Relaxed structures from a DFT study of interstitial W in GeSi3 (P-4m2)

They can include metastable forms and reference structures, such as a clean host or a free molecule. Learned potentials proposed many of the starting structures, and made any amorphous part.

A periodic cell (Ge12Si36W, charge +4, atomic moments summing to 1.3 μB), relaxed in r2SCAN:
49
Lattice="-3.8855 -7.7711 -5.4926 3.8855 -7.7711 5.4926 -7.7711 3.8855 5.4926" pbc="T T T"
Si -1.948 -9.72 -2.739
Si -5.879 -5.824 -2.712
Si -1.93 -5.83 -2.701
Si -1.964 -11.671 -1.428
Si -5.809 -7.789 -1.4
Si -1.951 -7.793 -1.405
Si -1.952 -3.866 -1.402
Si -5.803 -3.85 -1.415
Ge -3.89 -11.635 -0.014
Ge -0.035 -11.597 -0.019
Ge -7.744 -7.783 -0.006
Ge -3.887 -7.773 -0.004
Ge -0.023 -7.765 -0.004
Ge -7.737 -3.942 -0.01
Ge -3.888 -3.898 0.005
Ge -0.017 -3.884 -0.003
Ge -0.068 -0.053 0.014
Si -3.888 -9.708 1.423
Si 0.011 -9.696 1.427
Si -7.804 -5.859 1.418
Si -3.85 -5.844 1.403
Si -0.018 -5.823 1.395
Si -3.874 -1.951 1.399
Si -0.007 -1.964 1.444
Si -0.036 -13.591 1.459
Si -7.724 -1.93 1.455
Si -5.822 -9.731 2.734
Si -1.945 -9.709 2.727
Si -1.932 -5.813 2.749
Si 1.917 -5.821 2.721
Si -5.822 -5.746 2.669
Si 1.937 -9.709 2.758
Si -5.761 -1.953 2.787
Si -1.954 -1.952 2.756
Si -1.903 -7.777 4.05
Si -5.852 -11.763 4.066
Si -5.793 -7.669 4.064
Si 1.919 -7.744 4.06
Si -5.836 -3.897 4.147
Si -1.943 -3.88 4.096
Si -5.836 0.003 4.136
W -5.833 -9.716 5.445
Ge 0.003 -7.782 5.491
Ge -3.802 -7.728 5.486
Ge -3.862 -3.886 5.501
Si -3.913 -5.813 6.922
Si 0.023 -5.811 6.853
Si -3.902 -1.945 6.925
Si -1.923 -5.911 8.168

A periodic cell (Ge12Si36W, charge +4, atomic moments summing to 2.5 μB), relaxed in r2SCAN:
49
Lattice="-3.8855 -7.7711 -5.4926 3.8855 -7.7711 5.4926 -7.7711 3.8855 5.4926" pbc="T T T"
Si -1.949 -9.725 -2.735
Si -5.905 -5.832 -2.69
Si -1.928 -5.83 -2.726
Si -1.959 -11.671 -1.407
Si -5.819 -7.797 -1.391
Si -1.946 -7.782 -1.405
Si -5.811 -3.856 -1.418
Si -1.951 -3.87 -1.417
Ge -3.892 -11.632 -0.005
Ge -0.032 -11.596 -0.001
Ge -3.881 -7.779 -0.01
Ge -0.01 -7.756 -0.012
Ge -7.739 -3.937 -0.007
Ge -3.885 -3.899 -0.011
Ge -0.02 -3.893 -0.011
Ge -0.054 -0.035 0.019
Si -3.862 -9.705 1.411
Si 0.019 -9.677 1.421
Si -7.805 -5.858 1.425
Si -3.862 -5.836 1.396
Si -0.016 -5.823 1.406
Si -3.857 -1.954 1.382
Si 0.009 -1.972 1.428
Si -0.08 -13.584 1.459
Si -7.688 -1.952 1.451
Si -5.807 -9.737 2.731
Si -1.931 -9.713 2.724
Si -5.823 -5.76 2.691
Si -1.942 -5.826 2.742
Si -1.939 -1.948 2.736
Si 1.938 -9.694 2.756
Si -5.737 -1.953 2.784
Si -5.846 -11.739 4.046
Si -5.82 -7.697 4.041
Si -1.917 -7.782 4.056
Si 1.919 -7.744 4.078
Si -5.829 -3.892 4.13
Si -1.935 -3.885 4.088
Si -5.837 -0.01 4.126
W -5.833 -9.714 5.504
Ge -0.006 -7.766 5.494
Ge -3.825 -7.743 5.493
Ge -3.857 -3.867 5.49
Ge -3.871 -0.013 5.492
Si -3.92 -5.804 6.909
Si -0.004 -5.815 6.875
Si -3.895 -1.94 6.924
Si -1.954 -5.906 8.195
Si -5.841 -1.932 8.218

A periodic cell (Ge12Si36W, charge +2, atomic moments summing to 1.3 μB), relaxed in r2SCAN:
49
Lattice="-3.8855 -7.7711 -5.4926 3.8855 -7.7711 5.4926 -7.7711 3.8855 5.4926" pbc="T T T"
Si -1.945 -9.715 -2.728
Si -5.878 -5.823 -2.724
Si -1.933 -5.828 -2.69
Si -1.944 -11.667 -1.418
Si -5.816 -7.78 -1.402
Si -1.946 -7.79 -1.4
Si -5.809 -3.857 -1.419
Si -1.957 -3.866 -1.397
Ge -3.883 -11.63 -0.003
Ge -0.014 -11.602 -0.003
Ge -7.761 -7.775 -0.002
Ge -3.882 -7.78 0.003
Ge -0.011 -7.768 0.004
Ge -7.738 -3.928 -0.016
Ge -3.888 -3.885 0.009
Ge -0.016 -3.88 0.002
Ge -0.044 -0.049 0.012
Si -3.892 -9.707 1.422
Si 0.012 -9.702 1.425
Si -7.805 -5.843 1.412
Si -3.867 -5.841 1.392
Si -0.01 -5.823 1.393
Si 0.006 -1.957 1.435
Si -3.865 -1.943 1.391
Si -0.037 -13.602 1.457
Si -7.739 -1.927 1.459
Si -1.943 -9.709 2.732
Si -5.83 -5.77 2.688
Si -1.939 -5.816 2.746
Si 1.929 -5.82 2.73
Si -5.829 -9.743 2.753
Si 1.935 -9.712 2.765
Si -5.772 -1.957 2.767
Si -1.947 -1.947 2.756
Si -1.907 -7.773 4.047
Si -5.843 -11.752 4.054
Si 1.939 -7.753 4.059
Si -5.804 -7.691 4.054
Si -5.833 -3.902 4.122
Si -1.94 -3.884 4.09
Si -5.841 -0.007 4.113
W -5.82 -9.716 5.48
Ge 0.01 -7.773 5.489
Ge -3.82 -7.736 5.471
Ge -3.87 -3.882 5.5
Si -3.92 -5.823 6.904
Si -0.001 -5.811 6.857
Si -3.895 -1.944 6.91
Si -1.948 -5.901 8.188

A periodic cell (Ge12Si36W), relaxed in r2SCAN:
49
Lattice="-3.8855 -7.7711 -5.4926 3.8855 -7.7711 5.4926 -7.7711 3.8855 5.4926" pbc="T T T"
W -3.884 -7.771 -2.744
Si -5.817 -5.807 -2.735
Si -1.97 -11.648 -1.416
Si -1.9 -7.756 -1.365
Si -5.81 -3.886 -1.395
Si -1.98 -3.896 -1.417
Si -5.874 -7.784 -1.34
Ge -3.871 -11.673 0.017
Ge -7.755 -3.885 -0.01
Ge -3.888 -3.87 0.016
Ge -3.862 -7.765 0.076
Si -0.004 -13.561 1.322
Si -0.009 -2.002 1.332
Si -3.877 -9.737 1.402
Si -0.004 -9.734 1.413
Si -7.78 -5.803 1.402
Si -3.886 -5.798 1.412
Si -0.009 -5.823 1.414
Si -7.771 -1.952 1.383
Si -3.872 -1.934 1.406
Si -5.818 -9.717 2.741
Si -9.717 -5.838 2.74
Si -5.827 -5.813 2.741
Si -9.7 -1.937 2.738
Si -5.827 -1.938 2.739
Si -1.941 -9.717 2.757
Si -1.944 -5.821 2.762
Si 1.931 -5.823 2.752
Si -1.944 -1.964 2.778
Si -5.8 -11.657 4.071
Si -5.813 -7.767 4.066
Si -1.946 -7.77 4.084
Si 1.915 -7.774 4.071
Si -5.813 -3.879 4.077
Si -1.919 -3.888 4.105
Si -5.841 0.005 4.064
Ge -7.773 -7.741 5.445
Ge -3.886 -7.774 5.494
Ge -0.004 -7.775 5.497
Ge -7.73 -3.891 5.52
Ge -3.879 -3.89 5.488
Ge -7.797 -0.045 5.453
Ge -3.93 0.006 5.527
Si -3.884 -5.831 6.89
Si 0.022 -5.843 6.895
Si -3.888 -1.958 6.9
Si -5.827 -5.837 8.239
Si -1.932 -5.825 8.227
Ge -3.876 -3.921 10.901

A periodic cell (Ge12Si36W, charge -2), relaxed in r2SCAN:
49
Lattice="-3.8855 -7.7711 -5.4926 3.8855 -7.7711 5.4926 -7.7711 3.8855 5.4926" pbc="T T T"
Ge -3.885 -7.788 -5.431
Si -1.918 -9.738 -2.707
Si -5.859 -5.856 -2.72
Si -1.966 -11.681 -1.388
Si -5.835 -7.798 -1.393
Si -1.924 -7.772 -1.413
Si -5.808 -3.894 -1.425
Si -1.926 -3.896 -1.424
Ge -0.043 -11.613 0.01
Ge -3.864 -7.792 0.011
Ge -7.72 -3.971 0.03
Ge -3.856 -3.896 -0.029
Ge 0.005 -3.882 0.022
Si -3.91 -9.727 1.432
Si 0.005 -9.716 1.426
Si -3.864 -5.817 1.388
Si 0.009 -5.832 1.408
Si -7.697 -1.984 1.422
Si -3.867 -1.978 1.402
Si 0.038 -1.949 1.426
Si -0.043 -13.558 1.492
Si -7.755 -5.886 1.46
Si -1.943 -9.734 2.749
Si -5.77 -5.812 2.748
Si -5.849 -9.763 2.759
Si 1.948 -9.721 2.761
Si 1.947 -5.851 2.767
Si -1.937 -5.843 2.753
Si -9.669 -1.951 2.758
Si -5.789 -1.986 2.778
Si -1.924 -1.965 2.758
Si -5.993 -7.766 3.946
Si -5.764 -11.734 4.061
Si -1.961 -7.796 4.082
Si 1.965 -7.789 4.102
Si -5.804 -3.913 4.103
Si -1.957 -3.911 4.104
Si -5.825 -0.022 4.11
W -5.846 -9.714 5.51
Ge -3.893 -7.811 5.491
Ge -0.001 -7.795 5.51
Ge -7.751 -3.89 5.507
Ge -3.888 -3.945 5.519
Ge -0.026 -3.901 5.527
Ge -3.887 -0.041 5.545
Si -3.91 -5.892 6.884
Si -0.034 -5.849 6.906
Si -3.894 -1.994 6.912
Si -1.979 -5.87 8.249

A periodic cell (Ge12Si36W, charge -2, atomic moments summing to 0.8 μB), relaxed in r2SCAN:
49
Lattice="-3.8855 -7.7711 -5.4926 3.8855 -7.7711 5.4926 -7.7711 3.8855 5.4926" pbc="T T T"
Si -1.931 -9.712 -2.727
Si -5.86 -5.839 -2.731
Si -1.934 -11.663 -1.407
Si -5.837 -7.774 -1.395
Si -1.941 -7.749 -1.428
Si -5.825 -3.878 -1.427
Si -1.938 -3.89 -1.436
Ge -3.885 -11.656 0.01
Ge -0.005 -11.625 0.001
Ge -7.769 -7.775 0.044
Ge -3.872 -7.774 0.006
Ge -0.003 -7.766 0.008
Ge -7.739 -3.915 0.01
Ge -3.868 -3.873 -0.021
Ge -0.001 -3.873 0.001
Ge -0.027 -0.02 0.027
Si -3.907 -9.713 1.417
Si 0.007 -9.716 1.402
Si -7.775 -5.829 1.424
Si -3.889 -5.812 1.388
Si 0.001 -5.817 1.394
Si -7.698 -1.938 1.42
Si -3.874 -1.944 1.395
Si 0.021 -1.94 1.415
Si -0.072 -13.589 1.45
Si -1.941 -9.719 2.732
Si 1.938 -9.713 2.749
Si -5.813 -5.793 2.748
Si -1.944 -5.823 2.741
Si -9.697 -1.937 2.73
Si -5.829 -9.735 2.767
Si 1.945 -5.831 2.75
Si -5.792 -1.939 2.777
Si -1.935 -1.944 2.75
Si -5.83 -11.709 4.025
Si -5.843 -7.724 3.982
Si -1.947 -7.779 4.06
Si 1.946 -7.772 4.08
Si -5.825 -3.882 4.102
Si -1.949 -3.889 4.088
Si -5.815 -0.003 4.109
W -5.836 -9.705 5.505
Ge -3.855 -7.761 5.487
Ge -0.005 -7.774 5.499
Ge -3.885 -3.898 5.514
Si -3.905 -5.847 6.895
Si -0.032 -5.833 6.891
Si -3.881 -1.956 6.917
Si -1.969 -5.861 8.248

A periodic cell (Ge12Si36W, charge -4), relaxed in r2SCAN:
49
Lattice="-3.8855 -7.7711 -5.4926 3.8855 -7.7711 5.4926 -7.7711 3.8855 5.4926" pbc="T T T"
Si -1.929 -9.706 -2.723
Si -5.864 -5.846 -2.726
Si -1.93 -3.906 -1.464
Si -1.942 -11.667 -1.409
Si -5.843 -7.767 -1.403
Si -1.944 -7.726 -1.444
Si -5.825 -3.885 -1.43
Ge -3.891 -11.666 0.028
Ge -3.874 -7.763 0.008
Ge 0 -7.77 0.005
Ge -7.74 -3.904 0.016
Ge -3.853 -3.871 -0.03
Ge -0.043 0.022 0.031
Ge -7.75 -7.775 0.073
Si -3.929 -9.707 1.427
Si 0 -9.731 1.393
Si -7.763 -5.825 1.444
Si -3.896 -5.796 1.394
Si -0.003 -5.815 1.388
Si -7.644 -1.947 1.409
Si -3.872 -1.946 1.403
Si 0.025 -1.919 1.406
Si -0.101 -13.558 1.463
Si -1.946 -9.73 2.733
Si -1.947 -5.817 2.74
Si 1.942 -5.834 2.745
Si -9.682 -1.939 2.683
Si -5.851 -9.731 2.781
Si -5.795 -5.784 2.769
Si -5.777 -1.937 2.801
Si -1.922 -1.943 2.754
Si -5.883 -7.729 3.926
Si -5.852 -11.689 4.008
Si -1.956 -7.785 4.056
Si 1.94 -7.776 4.067
Si -5.811 -3.875 4.108
Si -1.947 -3.888 4.084
Si -5.788 -0.006 4.122
W -5.842 -9.694 5.517
Ge -7.779 -7.753 5.473
Ge -3.862 -7.789 5.48
Ge -0.008 -7.783 5.507
Ge -3.877 -3.92 5.528
Ge -7.763 0.021 5.487
Si -3.894 -5.874 6.897
Si -0.043 -5.85 6.902
Si -3.882 -1.969 6.93
Si -5.83 -5.837 8.23
Si -1.968 -5.859 8.276

A periodic cell (Ge12Si36W, charge -3, atomic moments summing to 0.4 μB), relaxed in r2SCAN:
49
Lattice="-3.8855 -7.7711 -5.4926 3.8855 -7.7711 5.4926 -7.7711 3.8855 5.4926" pbc="T T T"
Ge -3.903 -7.782 -5.44
Si -1.917 -9.736 -2.707
Si -5.859 -5.858 -2.718
Si -1.951 -11.688 -1.391
Si -5.841 -7.793 -1.396
Si -1.931 -7.763 -1.421
Si -5.817 -3.898 -1.42
Si -1.928 -3.909 -1.437
Ge -0.024 -11.64 0.005
Ge -3.869 -7.79 0.012
Ge -7.733 -3.942 0.032
Ge -3.853 -3.895 -0.024
Ge 0.006 -3.884 0.015
Ge -7.76 -7.804 0.066
Si -3.918 -9.728 1.435
Si 0.005 -9.735 1.415
Si -3.877 -5.818 1.395
Si 0.005 -5.836 1.402
Si -7.677 -1.962 1.426
Si -3.868 -1.973 1.407
Si 0.039 -1.946 1.421
Si -0.064 -13.574 1.496
Si -7.757 -5.865 1.455
Si -1.942 -9.743 2.746
Si -9.674 -1.955 2.733
Si -5.848 -9.764 2.775
Si 1.947 -9.73 2.755
Si 1.946 -5.855 2.76
Si -5.779 -5.808 2.759
Si -1.94 -5.839 2.75
Si -5.783 -1.973 2.792
Si -1.919 -1.965 2.756
Si -5.959 -7.758 3.929
Si -5.804 -11.726 4.042
Si -1.961 -7.799 4.075
Si 1.954 -7.792 4.092
Si -5.805 -3.907 4.11
Si -1.947 -3.908 4.1
Si -5.808 -0.028 4.121
W -5.846 -9.709 5.517
Ge -3.887 -7.804 5.485
Ge -0.005 -7.799 5.514
Ge -7.757 -3.901 5.507
Ge -3.88 -3.939 5.527
Ge -0.012 -3.909 5.53
Si -3.903 -5.892 6.894
Si -0.038 -5.86 6.912
Si -3.887 -1.99 6.926
Si -1.975 -5.878 8.266

A periodic cell (Ge12Si36W, charge -3, atomic moments summing to 1.1 μB), relaxed in r2SCAN:
49
Lattice="-3.8855 -7.7711 -5.4926 3.8855 -7.7711 5.4926 -7.7711 3.8855 5.4926" pbc="T T T"
Si -1.934 -9.732 -2.72
Si -5.854 -5.861 -2.707
Si -1.94 -11.682 -1.406
Si -5.838 -7.803 -1.37
Si -1.941 -7.77 -1.422
Si -5.837 -3.897 -1.421
Si -1.937 -3.915 -1.421
Ge -3.879 -11.679 0.034
Ge -0.009 -11.644 0.014
Ge -3.868 -7.797 0.024
Ge 0.002 -7.79 0.005
Ge -7.754 -3.942 0.016
Ge -3.872 -3.89 -0.014
Ge 0.006 -3.899 0.017
Ge -0.012 -0.048 0.025
Ge -7.772 -7.786 0.055
Si -0.08 -13.608 1.448
Si -3.916 -9.737 1.438
Si 0.003 -9.731 1.418
Si -7.773 -5.837 1.447
Si -3.886 -5.829 1.389
Si 0 -5.85 1.404
Si -7.695 -1.978 1.449
Si -3.868 -1.956 1.403
Si 0.015 -1.961 1.424
Si -1.944 -9.74 2.747
Si -1.942 -5.849 2.748
Si -9.698 -1.958 2.74
Si -5.84 -9.738 2.788
Si 1.943 -9.736 2.758
Si -5.81 -5.809 2.756
Si 1.947 -5.849 2.762
Si -5.779 -1.951 2.796
Si -1.934 -1.96 2.771
Si -5.834 -11.73 4.017
Si -5.839 -7.73 4.024
Si -1.935 -7.802 4.067
Si 1.955 -7.796 4.083
Si -5.818 -3.9 4.102
Si -1.944 -3.91 4.103
Si -5.809 -0.015 4.11
W -5.831 -9.736 5.523
Ge -3.846 -7.796 5.503
Ge 0.012 -7.792 5.493
Ge -3.882 -3.92 5.525
Si -3.9 -5.877 6.896
Si -0.022 -5.864 6.908
Si -3.881 -1.97 6.921
Si -1.96 -5.884 8.241

A periodic cell (Ge12Si36W, charge -1, atomic moments summing to 0.4 μB), relaxed in r2SCAN:
49
Lattice="-3.8855 -7.7711 -5.4926 3.8855 -7.7711 5.4926 -7.7711 3.8855 5.4926" pbc="T T T"
Si -1.956 -9.713 -2.75
W -3.889 -7.762 -2.75
Si -5.808 -5.823 -2.728
Si -1.954 -11.642 -1.419
Si -5.913 -7.76 -1.366
Si -1.891 -7.764 -1.37
Si -5.817 -3.89 -1.408
Si -1.988 -3.904 -1.431
Ge -3.86 -11.665 0.009
Ge -7.749 -3.901 -0.001
Ge -3.893 -3.863 0.009
Ge -0.04 -3.927 -0.048
Ge -3.876 -7.752 0.054
Si -0.014 -13.538 1.329
Si -0.004 -2.017 1.341
Si -3.879 -9.722 1.39
Si -0.001 -9.736 1.403
Si -7.786 -5.825 1.407
Si -3.89 -5.794 1.401
Si 0 -5.815 1.421
Si -7.775 -1.959 1.387
Si -3.874 -1.93 1.41
Si -5.812 -9.725 2.744
Si -1.938 -9.715 2.748
Si -5.822 -5.806 2.735
Si -9.708 -1.941 2.736
Si -5.826 -1.943 2.746
Si -1.946 -5.81 2.757
Si 1.931 -5.83 2.775
Si -1.942 -1.948 2.767
Si -5.808 -7.762 4.049
Si -5.801 -11.662 4.081
Si -1.94 -7.765 4.078
Si 1.915 -7.783 4.083
Si -5.812 -3.878 4.086
Si -1.911 -3.871 4.096
Si -5.839 -0.003 4.077
Ge -7.755 -7.748 5.435
Ge -3.884 -7.78 5.489
Ge -0.005 -7.769 5.506
Ge -7.733 -3.882 5.529
Ge -3.868 -3.894 5.494
Ge -3.924 -0.029 5.546
Si -3.881 -5.837 6.894
Si 0.029 -5.831 6.9
Si -3.898 -1.974 6.927
Si -5.829 -5.841 8.235
Si -1.929 -5.832 8.235
Ge -3.875 -3.921 10.916

A periodic cell (Ge12Si36W, charge +1, atomic moments summing to 0.6 μB), relaxed in r2SCAN:
49
Lattice="-3.8855 -7.7711 -5.4926 3.8855 -7.7711 5.4926 -7.7711 3.8855 5.4926" pbc="T T T"
Si -1.957 -9.733 -2.758
W -3.885 -7.775 -2.763
Si -5.824 -5.795 -2.74
Si -1.985 -11.659 -1.42
Si -1.917 -7.739 -1.354
Si -5.81 -3.883 -1.386
Si -1.978 -3.89 -1.422
Si -5.854 -7.781 -1.333
Ge -3.876 -11.675 0.023
Ge -7.759 -3.883 -0.003
Ge -3.881 -3.875 0.011
Ge -3.862 -7.77 0.102
Si 0.001 -13.509 1.357
Si -3.879 -9.748 1.415
Si -0.006 -9.737 1.412
Si -7.776 -5.8 1.409
Si -3.885 -5.791 1.417
Si -0.01 -5.832 1.413
Si -0.019 -2.051 1.355
Si -7.755 -1.942 1.374
Si -3.876 -1.936 1.394
Si -5.827 -9.717 2.742
Si -5.827 -5.814 2.746
Si 1.94 -5.831 2.746
Si -9.687 -1.924 2.721
Si -5.82 -1.947 2.732
Si -1.941 -9.718 2.756
Si -1.942 -5.821 2.759
Si -1.95 -1.979 2.762
Si -5.82 0.003 4.047
Si -5.81 -11.651 4.089
Si -5.803 -7.769 4.062
Si -1.941 -7.77 4.081
Si 1.913 -7.779 4.082
Si -5.808 -3.881 4.079
Si -1.923 -3.893 4.113
Ge -7.775 -7.725 5.409
Ge -7.775 -0.068 5.417
Ge -3.878 -7.764 5.487
Ge -0.01 -7.772 5.497
Ge -7.731 -3.898 5.507
Ge -3.88 -3.888 5.492
Ge -3.929 0.011 5.523
Si -3.885 -5.828 6.888
Si 0.006 -5.844 6.901
Si -3.885 -1.955 6.895
Si -5.826 -5.834 8.232
Si -1.946 -5.818 8.235
Ge -3.887 -3.918 10.938

A periodic cell (Ge12Si36W, charge +3, atomic moments summing to 0.7 μB), relaxed in r2SCAN:
49
Lattice="-3.8855 -7.7711 -5.4926 3.8855 -7.7711 5.4926 -7.7711 3.8855 5.4926" pbc="T T T"
Si -1.942 -9.714 -2.733
Si -5.861 -5.824 -2.741
Si -1.932 -5.834 -2.653
Si -1.963 -11.665 -1.421
Si -5.818 -7.779 -1.403
Si -1.944 -7.806 -1.38
Si -5.804 -3.862 -1.417
Si -1.952 -3.858 -1.381
Ge -3.895 -11.641 -0.005
Ge -0.03 -11.59 -0.017
Ge -7.753 -7.774 -0.006
Ge -3.894 -7.776 -0.001
Ge -0.007 -7.772 0.008
Ge -7.733 -3.95 -0.025
Ge -3.892 -3.881 0.009
Ge -0.01 -3.881 0.005
Ge -0.055 -0.065 -0.007
Si -3.895 -9.71 1.429
Si 0.004 -9.707 1.435
Si -7.797 -5.849 1.418
Si -3.855 -5.838 1.389
Si -0.008 -5.824 1.395
Si 0.001 -1.959 1.441
Si -3.871 -1.943 1.399
Si 0 -13.606 1.461
Si -7.771 -1.922 1.463
Si -1.949 -9.707 2.742
Si -5.816 -5.752 2.671
Si -1.935 -5.814 2.744
Si 1.924 -5.821 2.729
Si -5.836 -9.729 2.756
Si 1.938 -9.717 2.758
Si -5.789 -1.951 2.751
Si -1.951 -1.945 2.755
Si -5.842 -11.781 4.077
Si -1.906 -7.768 4.053
Si 1.928 -7.757 4.052
Si -5.802 -7.653 4.082
Si -5.834 -3.889 4.127
Si -1.943 -3.88 4.09
Si -5.838 -0.007 4.121
W -5.826 -9.719 5.438
Ge 0.009 -7.782 5.483
Ge -3.818 -7.715 5.466
Ge -3.871 -3.883 5.492
Si -3.912 -5.813 6.909
Si 0.018 -5.82 6.852
Si -3.899 -1.948 6.916
Si -1.926 -5.91 8.164

A periodic cell (Ge12Si36W, charge +3, atomic moments summing to 1.9 μB), relaxed in r2SCAN:
49
Lattice="-3.8855 -7.7711 -5.4926 3.8855 -7.7711 5.4926 -7.7711 3.8855 5.4926" pbc="T T T"
Si -1.948 -9.717 -2.735
Si -5.895 -5.831 -2.699
Si -1.929 -5.825 -2.727
Si -1.953 -11.672 -1.43
Si -5.817 -7.79 -1.394
Si -1.952 -7.78 -1.417
Si -5.807 -3.855 -1.42
Si -1.951 -3.871 -1.412
Ge -3.883 -11.638 -0.011
Ge -0.031 -11.603 -0.007
Ge -7.758 -7.78 0.005
Ge -3.883 -7.771 -0.001
Ge -0.021 -7.758 -0.005
Ge -7.735 -3.929 -0.001
Ge -3.887 -3.896 0.003
Ge -0.018 -3.885 -0.001
Ge -0.063 -0.041 0.028
Si -3.866 -9.709 1.401
Si 0.016 -9.687 1.414
Si -7.801 -5.853 1.419
Si -3.864 -5.839 1.396
Si -0.022 -5.822 1.395
Si 0 -1.963 1.436
Si -7.697 -1.937 1.445
Si -3.862 -1.95 1.389
Si -0.07 -13.587 1.452
Si -5.806 -9.743 2.714
Si -1.935 -9.712 2.726
Si -5.827 -5.765 2.696
Si -1.943 -5.817 2.748
Si 1.923 -5.823 2.722
Si 1.933 -9.705 2.763
Si -5.747 -1.958 2.792
Si -1.947 -1.951 2.759
Si -5.849 -11.731 4.047
Si -1.911 -7.777 4.048
Si -5.796 -7.708 4.041
Si 1.921 -7.743 4.068
Si -5.833 -3.901 4.138
Si -1.941 -3.886 4.092
Si -5.837 -0.005 4.128
W -5.834 -9.712 5.48
Ge -0.004 -7.775 5.498
Ge -3.81 -7.736 5.499
Ge -3.862 -3.885 5.506
Si -3.913 -5.814 6.924
Si 0.002 -5.81 6.862
Si -3.898 -1.943 6.915
Si -1.94 -5.903 8.201

A periodic cell (Ge12Si36W, charge +3, atomic moments summing to 1.9 μB), relaxed in r2SCAN:
49
Lattice="-3.8855 -7.7711 -5.4926 3.8855 -7.7711 5.4926 -7.7711 3.8855 5.4926" pbc="T T T"
Si -1.993 -9.77 -2.757
Si -5.836 -5.86 -2.793
Si -1.973 -5.833 -2.777
Si -5.832 -7.798 -1.47
Si -5.798 -3.924 -1.457
Si -1.946 -11.7 -1.41
Si -2.027 -7.797 -1.358
Si -1.934 -3.906 -1.424
Ge -7.772 -3.95 -0.133
Ge -0.011 -11.699 -0.017
Ge -3.975 -7.811 0.033
Ge -3.883 -3.923 -0.047
Ge 0.006 -7.802 0.05
Si -7.804 -5.941 1.299
Si -3.874 -1.989 1.339
Si -7.77 -1.913 1.291
Si -0.014 -13.651 1.352
Si -3.892 -9.776 1.386
Si -0.011 -9.779 1.38
Si -3.886 -5.83 1.367
Si -0.016 -5.825 1.38
Si -0.025 -1.953 1.355
Si -5.834 -9.75 2.718
Si -1.955 -9.746 2.715
Si 1.923 -9.74 2.723
Si -5.829 -5.882 2.709
Si -1.958 -5.863 2.721
Si 1.918 -5.862 2.725
W -7.796 -3.919 2.697
Si -5.797 -1.97 2.709
Si -1.956 -1.982 2.716
Si -1.924 -7.811 4.043
Si -1.926 -3.921 4.043
Si -5.882 -11.697 4.05
Si -5.874 -7.817 4.061
Si 1.915 -7.803 4.061
Si -5.767 -3.915 4.119
Si -5.872 -0.032 4.06
Ge -3.892 -7.726 5.391
Ge -3.901 -0.129 5.402
Ge -0.014 -7.801 5.468
Ge 3.854 -7.803 5.451
Ge -3.807 -3.933 5.511
Ge -0.008 -3.925 5.469
Ge -7.783 -0.022 5.474
Si -3.903 -5.879 6.907
Si -0.004 -5.864 6.856
Si -3.908 -1.984 6.903
Si -1.933 -5.87 8.204

A periodic cell (Ge12Si36W, charge +1, atomic moments summing to 0.6 μB), relaxed in r2SCAN:
49
Lattice="-3.8855 -7.7711 -5.4926 3.8855 -7.7711 5.4926 -7.7711 3.8855 5.4926" pbc="T T T"
Si -1.941 -9.723 -2.728
Si -5.853 -5.822 -2.733
Si -1.929 -5.831 -2.695
Si -1.953 -11.664 -1.405
Si -5.825 -7.778 -1.403
Si -1.944 -7.79 -1.402
Si -5.815 -3.865 -1.412
Si -1.941 -3.868 -1.406
Ge -3.895 -11.64 0.006
Ge -0.02 -11.588 0.001
Ge -3.886 -7.777 0.002
Ge -0.006 -7.766 0.005
Ge -7.748 -3.942 -0.006
Ge -3.878 -3.872 -0.002
Ge -0.002 -3.883 0.004
Ge -0.039 -0.07 0.01
Si -0.028 -13.611 1.425
Si -3.891 -9.706 1.423
Si 0.007 -9.696 1.423
Si -7.801 -5.849 1.407
Si -3.87 -5.826 1.378
Si -0.003 -5.822 1.391
Si 0.007 -1.966 1.431
Si -7.744 -1.92 1.426
Si -3.872 -1.94 1.392
Si -1.942 -9.708 2.745
Si -5.826 -5.795 2.689
Si -1.94 -5.82 2.74
Si 1.933 -5.824 2.745
Si -5.825 -9.739 2.776
Si 1.939 -9.709 2.755
Si -5.799 -1.952 2.757
Si -1.948 -1.946 2.754
Si -5.841 -11.766 4.078
Si -1.917 -7.767 4.057
Si 1.939 -7.765 4.067
Si -5.807 -7.671 4.085
Si -5.835 -3.903 4.103
Si -1.948 -3.886 4.091
Si -5.833 -0.002 4.098
W -5.826 -9.715 5.477
Ge 0.009 -7.772 5.486
Ge -3.824 -7.717 5.482
Ge -3.884 -3.879 5.501
Ge -3.882 -0.01 5.5
Si -3.91 -5.813 6.899
Si 0.004 -5.822 6.863
Si -3.89 -1.946 6.915
Si -1.941 -5.876 8.189

A periodic cell (Ge12Si36W, charge +1, atomic moments summing to 0.6 μB), relaxed in r2SCAN:
49
Lattice="-3.8855 -7.7711 -5.4926 3.8855 -7.7711 5.4926 -7.7711 3.8855 5.4926" pbc="T T T"
Si -5.816 -5.805 -2.783
Si -1.916 -9.586 -2.675
Si -5.744 -7.763 -1.472
Si -2.014 -3.83 -1.472
Si -1.939 -11.564 -1.423
Si -1.925 -7.655 -1.378
Si -5.824 -3.878 -1.429
Ge -3.865 -7.776 0.015
Ge -11.611 -3.907 -0.012
Ge -7.778 -3.9 -0.038
Ge -3.905 -3.888 -0.005
Si 0.009 -13.6 1.357
Si -3.869 -9.731 1.377
Si 0 -9.707 1.37
Si -0.032 -5.859 1.416
Si -7.782 -5.808 1.398
Si -3.892 -5.828 1.389
Si -7.756 -1.958 1.369
Si -3.872 -1.954 1.384
Si 0.05 -1.945 1.418
Si -5.807 -9.701 2.728
Si -1.933 -9.708 2.726
Si -5.836 -5.836 2.736
Si -5.815 -1.963 2.716
Si -1.918 -1.965 2.718
Si -9.7 -1.9 2.698
Si -1.96 -5.823 2.756
Si -5.823 -11.646 4.048
Si -5.82 -3.887 4.049
Si -5.832 0.008 3.998
Si -5.811 -7.77 4.068
Si -1.938 -7.771 4.072
Si 1.949 -7.762 4.135
Si -1.933 -3.881 4.068
Ge -3.884 -3.907 5.44
Ge -7.836 -0.071 5.385
Ge -3.804 -0.04 5.392
Ge -7.75 -7.768 5.458
Ge -3.874 -7.784 5.478
Ge -0.013 -7.774 5.499
Ge -7.735 -3.878 5.468
Ge 0.006 -3.897 5.464
Si -3.875 -5.832 6.863
Si 0.004 -5.827 6.875
Si -3.858 -2.008 6.878
W -5.826 0.011 6.866
Si -5.818 -5.758 8.195
Si -1.938 -5.801 8.21
Si -5.813 -2.004 8.23
